Relaxed structures from a DFT study of these cases:
- dicarbonyl(cyclopentadienyl)(ethyl)ruthenium adsorbed on a full inhibitor layer of acetylacetone (enol) (bound by Hacac → C5H7O2* + ½ H2; 2.5 per nm²) on bare Ru(0001)
- the reaction RuCpEt(CO)2 → C9H9O2Ru* + H* (by C-H scission; RuCpEt(CO)2 = dicarbonyl(cyclopentadienyl)(ethyl)ruthenium) at a full inhibitor layer of acetylacetone (enol) (bound by Hacac → C5H7O2* + ½ H2; 2.5 per nm²) on bare Ru(0001)
- the reaction RuCpEt(CO)2 → Ru(C5H5)Et(CO)* + CO* (RuCpEt(CO)2 = dicarbonyl(cyclopentadienyl)(ethyl)ruthenium) at a full inhibitor layer of acetylacetone (enol) (bound by Hacac → C5H7O2* + ½ H2; 2.5 per nm²) on bare Ru(0001)
- the reaction [C5H6O2]H* + RuCpEt(CO)2 → [C5H6O2]Ru(C5H5)(CO)2* + C2H6 (RuCpEt(CO)2 = dicarbonyl(cyclopentadienyl)(ethyl)ruthenium) at a full inhibitor layer of acetylacetone (enol) (bound by Hacac → C5H7O2* + ½ H2; 2.5 per nm²) on bare Ru(0001)
- dicarbonyl(cyclopentadienyl)(ethyl)ruthenium adsorbed on a full inhibitor layer of acetylacetone (enol) (bound by Hacac → C5H7O2* + ½ H2; 2.5 per nm²), less one molecule per cell, on bare Ru(0001)
- the reaction RuCpEt(CO)2 → C9H9O2Ru* + H* (by C-H scission; RuCpEt(CO)2 = dicarbonyl(cyclopentadienyl)(ethyl)ruthenium) at a full inhibitor layer of acetylacetone (enol) (bound by Hacac → C5H7O2* + ½ H2; 2.5 per nm²), less one molecule per cell, on bare Ru(0001)
- the reaction RuCpEt(CO)2 → Ru(C5H5)Et(CO)* + CO* (RuCpEt(CO)2 = dicarbonyl(cyclopentadienyl)(ethyl)ruthenium) at a full inhibitor layer of acetylacetone (enol) (bound by Hacac → C5H7O2* + ½ H2; 2.5 per nm²), less one molecule per cell, on bare Ru(0001)
- the reaction [C5H7O2]* + RuCpEt(CO)2 → [C5H7O2]Ru(C5H5)Et(CO)* + CO (RuCpEt(CO)2 = dicarbonyl(cyclopentadienyl)(ethyl)ruthenium) at a full inhibitor layer of acetylacetone (enol) (bound by Hacac → C5H7O2* + ½ H2; 2.5 per nm²), less one molecule per cell, on bare Ru(0001)

They can include metastable forms and reference structures, such as a clean host or a free molecule. Learned potentials proposed many of the starting structures, and made any amorphous part.

A slab (C27H32O10Ru101), relaxed in r2SCAN+rVV10 with the first 50 atoms held:
170
Lattice="13.485 0 0 -6.7425 11.6784 0 0 0 27.5" pbc="T T F"
Ru 0 1.557 6
Ru 2.697 1.557 6
Ru 5.394 1.557 6
Ru 8.091 1.557 6
Ru 10.788 1.557 6
Ru -1.349 3.893 6
Ru 1.348 3.893 6
Ru 4.045 3.893 6
Ru 6.742 3.893 6
Ru 9.439 3.893 6
Ru -2.697 6.229 6
Ru 0 6.229 6
Ru 2.697 6.229 6
Ru 5.394 6.229 6
Ru 8.091 6.229 6
Ru -4.046 8.564 6
Ru -1.349 8.564 6
Ru 1.348 8.564 6
Ru 4.045 8.564 6
Ru 6.742 8.564 6
Ru -5.394 10.9 6
Ru -2.697 10.9 6
Ru 0 10.9 6
Ru 2.697 10.9 6
Ru 5.394 10.9 6
Ru 1.348 0.779 8.126
Ru 4.045 0.779 8.126
Ru 6.742 0.779 8.126
Ru 9.439 0.779 8.126
Ru 12.136 0.779 8.126
Ru 0 3.114 8.126
Ru 2.697 3.114 8.126
Ru 5.394 3.114 8.126
Ru 8.091 3.114 8.126
Ru 10.788 3.114 8.126
Ru -1.349 5.45 8.126
Ru 1.348 5.45 8.126
Ru 4.045 5.45 8.126
Ru 6.742 5.45 8.126
Ru 9.439 5.45 8.126
Ru -2.697 7.786 8.126
Ru 0 7.786 8.126
Ru 2.697 7.786 8.126
Ru 5.394 7.786 8.126
Ru 8.091 7.786 8.126
Ru -4.046 10.121 8.126
Ru -1.349 10.121 8.126
Ru 1.348 10.121 8.126
Ru 4.045 10.121 8.126
Ru 6.742 10.121 8.126
Ru 2.68 1.552 10.239
Ru 5.398 1.56 10.236
Ru 1.353 3.89 10.24
Ru 4.032 3.894 10.249
Ru 2.705 6.224 10.242
Ru 1.352 8.573 10.244
Ru -2.698 10.888 10.24
Ru 0.013 10.911 10.237
Ru 2.716 10.903 10.233
Ru 10.788 1.55 10.257
Ru -0.001 1.55 10.252
Ru 8.102 1.553 10.26
Ru -1.344 3.892 10.255
Ru 6.752 3.891 10.259
Ru 9.441 3.897 10.26
Ru -2.705 6.225 10.251
Ru 0.007 6.219 10.255
Ru 5.396 6.236 10.253
Ru 8.094 6.237 10.262
Ru -4.048 8.556 10.252
Ru -1.346 8.563 10.251
Ru 4.048 8.562 10.261
Ru 6.741 8.561 10.278
Ru -5.4 10.903 10.266
Ru 5.384 10.902 10.258
Ru 5.402 3.12 12.249
Ru 1.313 0.792 12.332
Ru 4.038 0.789 12.27
Ru 6.701 0.782 12.283
Ru 12.138 0.775 12.285
Ru 2.733 3.046 12.328
Ru -0.01 3.106 12.274
Ru 8.093 3.111 12.319
Ru 10.845 3.103 12.285
Ru -1.329 5.433 12.274
Ru 1.314 5.439 12.34
Ru 6.747 5.419 12.288
Ru -2.648 7.78 12.297
Ru 0.002 7.78 12.256
Ru 2.674 7.806 12.297
Ru 5.369 7.758 12.345
Ru -4.017 10.124 12.29
Ru -1.343 10.13 12.257
Ru 1.302 10.11 12.311
Ru 4.059 10.129 12.291
Ru 6.693 10.14 12.326
Ru 4.065 5.405 12.357
Ru 9.481 5.43 12.356
Ru 8.088 7.796 12.367
Ru 9.487 0.804 12.46
H 4.009 0.866 14.131
C 3.589 1.953 14.16
O 2.478 7.638 14.331
H 6.653 10.634 14.272
O 6.729 0.672 14.39
C 2.413 6.333 14.41
O 5.265 7.34 14.374
O -2.757 7.766 14.415
C 8.236 9.081 14.448
C 0.764 10.091 14.443
C 1.006 11.495 14.439
O 1.43 1.019 14.456
C 9.35 1.754 14.468
O 8.252 2.653 14.495
H 6.948 5.15 14.47
C 3.637 5.552 14.515
C 9.775 5.586 14.525
C 1.142 5.674 14.516
C 4.955 6.075 14.53
C -3.853 7.007 14.46
C 8.349 7.673 14.537
H -3.342 9.134 14.546
O -4.091 9.844 14.462
C 9.086 0.358 14.564
H 7.451 2.031 14.569
H 11.003 3.177 14.596
H 4.349 2.519 14.704
H -0.264 9.812 14.698
H 0.32 6.321 14.821
C 2.343 1.838 14.888
H 3.512 4.552 14.911
H -2.718 5.284 14.855
H 7.501 7.149 14.947
H 1.522 9.445 14.877
C 7.034 9.8 14.933
H 1.131 4.688 14.972
H 8.974 5.026 14.998
H 3.106 11.398 14.992
C 10.554 2.329 15.138
C 6.036 5.192 15.1
H 6.221 9.108 15.132
H 5.704 4.165 15.247
H 11.318 1.565 15.251
H 0.259 1.264 15.541
H 7.297 10.36 15.837
C 2.124 2.537 16.112
H 10.274 2.704 16.131
H 6.355 5.614 16.061
O -0.058 1.693 16.389
H 2.926 3.134 16.525
O 4.584 10.893 16.679
C 0.949 2.442 16.811
H 1.191 7.914 16.873
H 2.493 5.573 17.016
C 4.398 9.789 16.991
C 5.933 7.801 17.648
Ru 4.103 8.071 17.604
C 2.553 6.37 17.739
C 1.861 7.612 17.663
O 7.082 7.645 17.707
H -0.147 3.862 17.933
C 0.673 3.154 18.082
H 1.544 3.697 18.439
H 0.345 2.44 18.84
C 2.209 8.377 18.814
C 3.349 6.385 18.917
H 1.848 9.366 19.046
H 4 5.591 19.254
C 3.135 7.628 19.592
H 3.571 7.929 20.53

A slab (C27H32O10Ru101, net moment 0.9 μB), relaxed in r2SCAN+rVV10 with the first 50 atoms held:
170
Lattice="13.485 0 0 -6.7425 11.6784 0 0 0 27.5" pbc="T T F"
Ru 0 1.557 6
Ru 2.697 1.557 6
Ru 5.394 1.557 6
Ru 8.091 1.557 6
Ru 10.788 1.557 6
Ru -1.349 3.893 6
Ru 1.348 3.893 6
Ru 4.045 3.893 6
Ru 6.742 3.893 6
Ru 9.439 3.893 6
Ru -2.697 6.229 6
Ru 0 6.229 6
Ru 2.697 6.229 6
Ru 5.394 6.229 6
Ru 8.091 6.229 6
Ru -4.046 8.564 6
Ru -1.349 8.564 6
Ru 1.348 8.564 6
Ru 4.045 8.564 6
Ru 6.742 8.564 6
Ru -5.394 10.9 6
Ru -2.697 10.9 6
Ru 0 10.9 6
Ru 2.697 10.9 6
Ru 5.394 10.9 6
Ru 1.348 0.779 8.126
Ru 4.045 0.779 8.126
Ru 6.742 0.779 8.126
Ru 9.439 0.779 8.126
Ru 12.136 0.779 8.126
Ru 0 3.114 8.126
Ru 2.697 3.114 8.126
Ru 5.394 3.114 8.126
Ru 8.091 3.114 8.126
Ru 10.788 3.114 8.126
Ru -1.349 5.45 8.126
Ru 1.348 5.45 8.126
Ru 4.045 5.45 8.126
Ru 6.742 5.45 8.126
Ru 9.439 5.45 8.126
Ru -2.697 7.786 8.126
Ru 0 7.786 8.126
Ru 2.697 7.786 8.126
Ru 5.394 7.786 8.126
Ru 8.091 7.786 8.126
Ru -4.046 10.121 8.126
Ru -1.349 10.121 8.126
Ru 1.348 10.121 8.126
Ru 4.045 10.121 8.126
Ru 6.742 10.121 8.126
Ru 2.68 1.552 10.239
Ru 5.398 1.56 10.236
Ru 1.354 3.89 10.24
Ru 2.706 6.225 10.243
Ru 1.353 8.573 10.245
Ru -2.698 10.888 10.24
Ru 0.013 10.911 10.237
Ru 2.716 10.903 10.232
Ru 10.788 1.55 10.256
Ru -0.001 1.55 10.251
Ru 8.103 1.553 10.26
Ru -1.344 3.892 10.254
Ru 4.032 3.895 10.25
Ru 6.752 3.891 10.259
Ru 9.441 3.897 10.26
Ru -2.705 6.225 10.251
Ru 0.007 6.219 10.255
Ru 5.396 6.237 10.253
Ru 8.094 6.238 10.263
Ru -4.048 8.555 10.253
Ru -1.346 8.563 10.251
Ru 4.048 8.562 10.263
Ru 6.741 8.561 10.279
Ru -5.4 10.903 10.265
Ru 5.383 10.902 10.257
Ru 5.403 3.119 12.248
Ru 1.312 0.791 12.332
Ru 4.039 0.788 12.27
Ru 6.701 0.782 12.283
Ru 12.138 0.774 12.285
Ru 2.732 3.045 12.329
Ru -0.011 3.106 12.274
Ru 8.093 3.111 12.319
Ru 10.845 3.103 12.284
Ru -1.329 5.432 12.274
Ru 1.314 5.439 12.339
Ru 6.749 5.419 12.287
Ru -2.647 7.78 12.298
Ru 0.001 7.779 12.256
Ru 2.675 7.807 12.301
Ru 5.369 7.76 12.348
Ru -4.017 10.123 12.29
Ru -1.344 10.13 12.257
Ru 1.302 10.109 12.311
Ru 4.06 10.13 12.29
Ru 6.69 10.141 12.323
Ru 4.067 5.404 12.361
Ru 9.481 5.429 12.356
Ru 8.087 7.8 12.373
Ru 9.487 0.805 12.462
H 4.01 0.857 14.128
C 3.593 1.945 14.16
O 2.477 7.631 14.341
H 6.67 10.638 14.29
O 6.73 0.671 14.393
C 2.407 6.324 14.407
O 5.261 7.333 14.384
O -2.756 7.761 14.417
C 8.235 9.073 14.446
C 0.765 10.089 14.444
C 1.007 11.493 14.44
O 1.432 1.017 14.458
C 9.352 1.752 14.465
O 8.253 2.651 14.498
H 6.947 5.137 14.457
C 3.63 5.541 14.514
C 9.777 5.58 14.525
C 1.135 5.668 14.513
C 4.951 6.063 14.523
C -3.852 7 14.461
C 8.35 7.665 14.541
H -3.343 9.129 14.545
O -4.092 9.838 14.463
C 9.087 0.356 14.564
H 7.452 2.028 14.569
H 11 3.18 14.601
H 4.355 2.511 14.704
H -0.262 9.808 14.698
H 0.313 6.316 14.818
C 2.347 1.837 14.885
H 3.505 4.54 14.904
H -2.715 5.278 14.853
H 7.501 7.14 14.948
H 1.526 9.443 14.873
C 7.037 9.795 14.943
H 1.121 4.679 14.964
H 8.977 5.018 14.996
H 3.107 11.394 14.988
C 10.555 2.327 15.139
C 6.034 5.176 15.086
H 6.218 9.106 15.126
H 11.323 1.566 15.243
H 5.703 4.147 15.225
H 0.265 1.267 15.537
H 7.304 10.337 15.857
C 2.126 2.543 16.107
H 10.276 2.693 16.135
H 6.358 5.586 16.05
O -0.055 1.697 16.385
H 2.927 3.143 16.517
C 0.952 2.449 16.804
H 1.1 8.012 16.821
O 4.605 10.963 16.757
H 2.357 5.646 16.974
C 4.372 9.854 16.995
Ru 4.021 8.112 17.517
C 1.769 7.701 17.608
C 5.846 7.803 17.627
C 2.432 6.446 17.693
O 6.983 7.624 17.743
H -0.138 3.885 17.915
C 0.673 3.168 18.072
H 1.548 3.702 18.434
H 0.331 2.46 18.83
C 2.142 8.467 18.753
C 3.232 6.45 18.867
H 1.804 9.466 18.978
H 3.864 5.644 19.206
C 3.043 7.699 19.537
H 3.496 7.998 20.468

A slab (C24H31O8Ru101), relaxed in r2SCAN+rVV10 with the first 50 atoms held:
164
Lattice="13.485 0 0 -6.7425 11.6784 0 0 0 27.5" pbc="T T F"
Ru 0 1.557 6
Ru 2.697 1.557 6
Ru 5.394 1.557 6
Ru 8.091 1.557 6
Ru 10.788 1.557 6
Ru -1.349 3.893 6
Ru 1.348 3.893 6
Ru 4.045 3.893 6
Ru 6.742 3.893 6
Ru 9.439 3.893 6
Ru -2.697 6.229 6
Ru 0 6.229 6
Ru 2.697 6.229 6
Ru 5.394 6.229 6
Ru 8.091 6.229 6
Ru -4.046 8.564 6
Ru -1.349 8.564 6
Ru 1.348 8.564 6
Ru 4.045 8.564 6
Ru 6.742 8.564 6
Ru -5.394 10.9 6
Ru -2.697 10.9 6
Ru 0 10.9 6
Ru 2.697 10.9 6
Ru 5.394 10.9 6
Ru 1.348 0.779 8.126
Ru 4.045 0.779 8.126
Ru 6.742 0.779 8.126
Ru 9.439 0.779 8.126
Ru 12.136 0.779 8.126
Ru 0 3.114 8.126
Ru 2.697 3.114 8.126
Ru 5.394 3.114 8.126
Ru 8.091 3.114 8.126
Ru 10.788 3.114 8.126
Ru -1.349 5.45 8.126
Ru 1.348 5.45 8.126
Ru 4.045 5.45 8.126
Ru 6.742 5.45 8.126
Ru 9.439 5.45 8.126
Ru -2.697 7.786 8.126
Ru 0 7.786 8.126
Ru 2.697 7.786 8.126
Ru 5.394 7.786 8.126
Ru 8.091 7.786 8.126
Ru -4.046 10.121 8.126
Ru -1.349 10.121 8.126
Ru 1.348 10.121 8.126
Ru 4.045 10.121 8.126
Ru 6.742 10.121 8.126
Ru -1.345 3.893 10.247
Ru 1.355 3.896 10.241
Ru 4.044 3.895 10.242
Ru 2.706 6.221 10.245
Ru 5.398 6.227 10.238
Ru -1.354 8.569 10.246
Ru 1.351 8.572 10.247
Ru 0.011 10.913 10.243
Ru 2.714 10.905 10.226
Ru 0.003 1.554 10.255
Ru 2.693 1.555 10.25
Ru 5.391 1.562 10.253
Ru 8.098 1.551 10.263
Ru 10.786 1.552 10.252
Ru 6.748 3.893 10.252
Ru 9.439 3.898 10.257
Ru -2.711 6.229 10.251
Ru 0.008 6.218 10.258
Ru 8.091 6.241 10.261
Ru -4.054 8.559 10.257
Ru 4.044 8.558 10.274
Ru 6.744 8.566 10.279
Ru -5.399 10.9 10.25
Ru -2.704 10.905 10.25
Ru 5.383 10.904 10.259
Ru 1.328 0.808 12.291
Ru 4.021 0.813 12.288
Ru 6.691 0.778 12.3
Ru 12.168 0.773 12.293
Ru 0.015 3.085 12.287
Ru 2.702 3.078 12.279
Ru 5.375 3.097 12.268
Ru 8.089 3.109 12.322
Ru 10.839 3.105 12.279
Ru -1.333 5.434 12.271
Ru 6.749 5.424 12.279
Ru -2.655 7.782 12.295
Ru -0.013 7.79 12.252
Ru 2.673 7.805 12.303
Ru 5.376 7.774 12.328
Ru -4.036 10.148 12.308
Ru -1.353 10.135 12.261
Ru 1.308 10.101 12.315
Ru 4.069 10.131 12.291
Ru 6.696 10.155 12.307
Ru 4.088 5.376 12.426
Ru 9.479 5.424 12.35
Ru 1.301 5.455 12.363
Ru 8.063 7.83 12.433
Ru 9.497 0.803 12.464
O 6.772 0.637 14.412
C 4.81 5.814 14.426
C 2.321 6.235 14.446
O 2.569 7.547 14.4
O -2.757 7.729 14.411
C 0.794 10.053 14.444
C 1.047 11.457 14.445
C 9.398 1.718 14.462
O 8.298 2.621 14.511
H 6.878 5.096 14.519
C 3.465 5.344 14.513
C 9.817 5.531 14.512
C 0.99 5.746 14.543
C -3.837 6.948 14.465
O 5.045 7.213 14.52
C 8.19 8.985 14.462
H -3.376 9.093 14.544
O -4.138 9.781 14.462
C 9.129 0.319 14.564
H 7.497 2 14.582
H 11.024 3.163 14.619
H 4.104 7.595 14.595
C 8.352 7.579 14.58
H 6.72 10.594 14.587
H -0.235 9.785 14.699
H -2.667 5.242 14.827
H 0.236 6.479 14.824
H 3.295 4.345 14.9
H 1.537 9.398 14.889
H 4.265 0.098 15.014
H 0.855 4.76 14.976
H 9.03 4.949 14.984
H 7.542 7.02 15.027
H 3.15 11.35 14.985
H 1.621 0.564 15.058
C 10.603 2.292 15.143
H 5.646 3.96 15.066
C 5.913 5.018 15.053
C 7.047 9.686 15.125
H 11.393 1.543 15.203
H 6.199 9.019 15.24
C 3.768 0.9 15.544
C 2.372 1.132 15.587
H 6.091 5.361 16.081
H 7.386 10.025 16.112
H 10.329 2.627 16.151
C 4.409 1.863 16.367
C 2.138 2.271 16.423
H 5.472 1.94 16.534
H 1.176 2.703 16.652
H -0.882 11.022 16.724
H -3.15 9.862 16.782
C 3.391 2.715 16.912
H -0.778 9.436 17.484
H 3.552 3.55 17.577
C -1.218 10.437 17.582
Ru 3.057 0.604 17.719
C -2.732 10.351 17.666
C -5.18 11.444 18.402
H -3.027 9.76 18.533
H -0.789 10.893 18.477
O -6.13 10.929 18.805
C 3.744 0.79 19.425
O 4.18 0.921 20.482

A slab (C24H31O8Ru101), relaxed in r2SCAN+rVV10 with the first 50 atoms held:
164
Lattice="13.485 0 0 -6.7425 11.6784 0 0 0 27.5" pbc="T T F"
Ru 0 1.557 6
Ru 2.697 1.557 6
Ru 5.394 1.557 6
Ru 8.091 1.557 6
Ru 10.788 1.557 6
Ru -1.349 3.893 6
Ru 1.348 3.893 6
Ru 4.045 3.893 6
Ru 6.742 3.893 6
Ru 9.439 3.893 6
Ru -2.697 6.229 6
Ru 0 6.229 6
Ru 2.697 6.229 6
Ru 5.394 6.229 6
Ru 8.091 6.229 6
Ru -4.046 8.564 6
Ru -1.349 8.564 6
Ru 1.348 8.564 6
Ru 4.045 8.564 6
Ru 6.742 8.564 6
Ru -5.394 10.9 6
Ru -2.697 10.9 6
Ru 0 10.9 6
Ru 2.697 10.9 6
Ru 5.394 10.9 6
Ru 1.348 0.779 8.126
Ru 4.045 0.779 8.126
Ru 6.742 0.779 8.126
Ru 9.439 0.779 8.126
Ru 12.136 0.779 8.126
Ru 0 3.114 8.126
Ru 2.697 3.114 8.126
Ru 5.394 3.114 8.126
Ru 8.091 3.114 8.126
Ru 10.788 3.114 8.126
Ru -1.349 5.45 8.126
Ru 1.348 5.45 8.126
Ru 4.045 5.45 8.126
Ru 6.742 5.45 8.126
Ru 9.439 5.45 8.126
Ru -2.697 7.786 8.126
Ru 0 7.786 8.126
Ru 2.697 7.786 8.126
Ru 5.394 7.786 8.126
Ru 8.091 7.786 8.126
Ru -4.046 10.121 8.126
Ru -1.349 10.121 8.126
Ru 1.348 10.121 8.126
Ru 4.045 10.121 8.126
Ru 6.742 10.121 8.126
Ru 2.692 1.555 10.25
Ru -1.345 3.893 10.247
Ru 1.354 3.897 10.241
Ru 4.044 3.895 10.241
Ru 2.706 6.221 10.245
Ru 5.397 6.227 10.238
Ru -1.353 8.569 10.246
Ru 1.351 8.572 10.247
Ru 0.011 10.912 10.243
Ru 2.714 10.905 10.226
Ru 0.003 1.554 10.254
Ru 5.392 1.562 10.252
Ru 8.098 1.551 10.263
Ru 10.787 1.553 10.253
Ru 6.747 3.893 10.252
Ru 9.439 3.898 10.257
Ru -2.71 6.229 10.251
Ru 0.007 6.219 10.258
Ru 8.091 6.241 10.262
Ru -4.053 8.56 10.257
Ru 4.044 8.558 10.274
Ru 6.743 8.566 10.279
Ru -5.399 10.901 10.25
Ru -2.704 10.905 10.25
Ru 5.383 10.904 10.259
Ru 1.329 0.808 12.291
Ru 4.02 0.813 12.287
Ru 6.691 0.778 12.3
Ru 12.168 0.774 12.293
Ru 0.014 3.084 12.287
Ru 2.702 3.076 12.279
Ru 5.375 3.096 12.268
Ru 8.089 3.109 12.322
Ru 10.839 3.106 12.279
Ru -1.332 5.434 12.271
Ru 6.748 5.424 12.279
Ru -2.655 7.782 12.296
Ru -0.012 7.79 12.252
Ru 2.673 7.805 12.304
Ru 5.375 7.773 12.328
Ru -4.035 10.15 12.309
Ru -1.354 10.135 12.26
Ru 1.308 10.101 12.316
Ru 4.068 10.13 12.291
Ru 6.695 10.155 12.31
Ru 4.088 5.376 12.427
Ru 9.479 5.426 12.351
Ru 1.301 5.454 12.363
Ru 8.065 7.825 12.425
Ru 9.496 0.804 12.463
O 6.775 0.636 14.411
C 4.811 5.814 14.426
C 2.321 6.229 14.447
O 2.568 7.542 14.401
O -2.761 7.731 14.411
C 0.801 10.054 14.448
C 1.052 11.457 14.445
C 9.398 1.721 14.461
O 8.296 2.622 14.51
H 6.881 5.098 14.513
C 3.467 5.341 14.515
C 9.806 5.536 14.514
C 0.992 5.739 14.544
C -3.844 6.953 14.464
O 5.044 7.214 14.519
C 8.193 8.996 14.464
H -3.374 9.097 14.546
O -4.135 9.788 14.466
C 9.133 0.322 14.563
H 7.497 1.998 14.581
H 11.023 3.169 14.618
H 4.101 7.594 14.594
C 8.347 7.59 14.577
H 6.717 10.604 14.562
H -0.226 9.784 14.705
H -2.68 5.245 14.833
H 0.237 6.47 14.825
H 3.301 4.342 14.904
H 1.547 9.401 14.891
H 4.306 0.162 15.022
H 0.859 4.752 14.976
H 9.015 4.958 14.985
H 7.533 7.035 15.02
H 3.155 11.355 14.984
H 1.656 0.59 15.086
C 10.603 2.298 15.142
H 5.652 3.962 15.067
C 5.917 5.02 15.05
C 7.045 9.701 15.111
H 11.394 1.55 15.204
H 6.198 9.033 15.231
C 3.8 0.942 15.575
C 2.4 1.155 15.627
H 10.326 2.634 16.149
H 6.098 5.367 16.076
H 7.377 10.057 16.094
C 4.43 1.895 16.419
C 2.154 2.27 16.492
H 5.492 1.984 16.587
H 1.186 2.682 16.736
H -3.017 9.884 16.742
H -0.786 11.108 16.752
C 3.402 2.72 16.986
H -0.645 9.509 17.478
C -2.63 10.36 17.646
C -1.118 10.493 17.591
Ru 3.104 0.585 17.739
H 3.554 3.54 17.671
C -5.118 11.37 18.388
H -2.922 9.735 18.49
H -0.717 10.941 18.504
O -6.061 10.828 18.772
C 3.777 0.751 19.453
O 4.2 0.872 20.517

A slab (C24H31O8Ru101), relaxed in r2SCAN+rVV10 with the first 50 atoms held:
164
Lattice="13.485 0 0 -6.7425 11.6784 0 0 0 27.5" pbc="T T F"
Ru 0 1.557 6
Ru 2.697 1.557 6
Ru 5.394 1.557 6
Ru 8.091 1.557 6
Ru 10.788 1.557 6
Ru -1.349 3.893 6
Ru 1.348 3.893 6
Ru 4.045 3.893 6
Ru 6.742 3.893 6
Ru 9.439 3.893 6
Ru -2.697 6.229 6
Ru 0 6.229 6
Ru 2.697 6.229 6
Ru 5.394 6.229 6
Ru 8.091 6.229 6
Ru -4.046 8.564 6
Ru -1.349 8.564 6
Ru 1.348 8.564 6
Ru 4.045 8.564 6
Ru 6.742 8.564 6
Ru -5.394 10.9 6
Ru -2.697 10.9 6
Ru 0 10.9 6
Ru 2.697 10.9 6
Ru 5.394 10.9 6
Ru 1.348 0.779 8.126
Ru 4.045 0.779 8.126
Ru 6.742 0.779 8.126
Ru 9.439 0.779 8.126
Ru 12.136 0.779 8.126
Ru 0 3.114 8.126
Ru 2.697 3.114 8.126
Ru 5.394 3.114 8.126
Ru 8.091 3.114 8.126
Ru 10.788 3.114 8.126
Ru -1.349 5.45 8.126
Ru 1.348 5.45 8.126
Ru 4.045 5.45 8.126
Ru 6.742 5.45 8.126
Ru 9.439 5.45 8.126
Ru -2.697 7.786 8.126
Ru 0 7.786 8.126
Ru 2.697 7.786 8.126
Ru 5.394 7.786 8.126
Ru 8.091 7.786 8.126
Ru -4.046 10.121 8.126
Ru -1.349 10.121 8.126
Ru 1.348 10.121 8.126
Ru 4.045 10.121 8.126
Ru 6.742 10.121 8.126
Ru 5.394 1.561 10.245
Ru -1.353 3.899 10.246
Ru 4.036 3.896 10.233
Ru 6.741 3.89 10.243
Ru 9.435 3.891 10.248
Ru -2.708 6.229 10.241
Ru 5.393 6.227 10.231
Ru -4.047 8.559 10.245
Ru 1.349 8.576 10.25
Ru -5.399 10.9 10.232
Ru -2.705 10.893 10.237
Ru 2.704 10.907 10.232
Ru 10.789 1.55 10.253
Ru -0.008 1.56 10.254
Ru 2.681 1.558 10.266
Ru 8.098 1.552 10.25
Ru 1.361 3.899 10.264
Ru 0.009 6.222 10.257
Ru 2.711 6.218 10.25
Ru 8.085 6.237 10.253
Ru -1.35 8.572 10.257
Ru 4.049 8.563 10.268
Ru 6.751 8.564 10.275
Ru 0.003 10.908 10.252
Ru 5.387 10.899 10.251
Ru 12.148 0.721 12.287
Ru 4.032 0.839 12.341
Ru 6.716 0.78 12.293
Ru -0.031 3.139 12.306
Ru 5.379 3.101 12.263
Ru 8.072 3.108 12.298
Ru 10.806 3.105 12.276
Ru 6.745 5.422 12.264
Ru 9.471 5.425 12.306
Ru -1.34 5.459 12.258
Ru 1.313 5.505 12.344
Ru -2.663 7.779 12.298
Ru -0.007 7.788 12.26
Ru 2.69 7.819 12.296
Ru 5.402 7.793 12.317
Ru -4.117 10.133 12.324
Ru -1.378 10.12 12.305
Ru 1.317 10.106 12.329
Ru 4.079 10.129 12.284
Ru 6.717 10.126 12.284
Ru 1.348 0.76 12.358
Ru 9.499 0.803 12.44
Ru 2.711 3.036 12.428
Ru 4.08 5.397 12.426
Ru 8.095 7.829 12.372
C -3.074 11.14 13.815
C 1.363 2.281 13.88
O -2.15 10.419 14.321
O 6.874 0.657 14.393
C 9.406 1.866 14.419
O 0.398 2.886 14.418
H 11.184 3.205 14.377
H 6.977 5.264 14.359
C 9.832 5.474 14.42
C 4.873 5.886 14.384
C -3.8 6.894 14.377
O 2.669 7.638 14.402
O -2.717 7.656 14.393
C 1.19 11.519 14.449
H 12.662 0.635 14.532
H 7.495 1.991 14.541
O 8.254 2.688 14.47
C 3.524 5.427 14.523
C 1.045 5.896 14.511
C 2.395 6.335 14.451
O 5.118 7.281 14.495
C 1.025 10.11 14.506
H -5.814 10.6 14.462
C 9.234 0.458 14.565
H 4.174 7.668 14.575
H -2.641 5.193 14.71
H 7.53 6.915 14.734
C 8.408 7.536 14.693
Ru 2.682 1.033 14.817
H 5.868 4.034 14.848
H 0.328 6.67 14.783
H 0.04 9.766 14.808
H 3.329 4.435 14.896
H 0.841 4.913 14.924
H 9.058 4.903 14.923
C 6.031 5.104 14.92
H 1.855 9.545 14.911
C 10.596 2.533 15.034
H 3.296 11.552 14.998
C -5.752 11.382 15.234
H 11.297 1.786 15.384
H -3.227 8.799 15.438
C 13.115 0.29 15.477
H 4.696 3.159 15.58
C 8.441 8.445 15.746
H 5.392 0.601 15.87
H 10.266 3.15 15.874
H 5.69 11.211 15.889
C 4.09 2.4 16.027
H 6.256 5.382 15.959
H 6.373 8.828 16.047
H -0.357 1.152 16.147
O -3.943 9.052 16.106
H -5.4 10.898 16.134
C 4.472 1.048 16.212
C 2.777 2.579 16.544
H 2.194 3.488 16.526
C 7.265 8.623 16.64
C 3.391 0.378 16.836
C 2.344 1.335 17.042
H -3.381 11.013 17.097
H 7.083 7.684 17.172
H 7.43 9.411 17.37
H 1.386 1.14 17.497
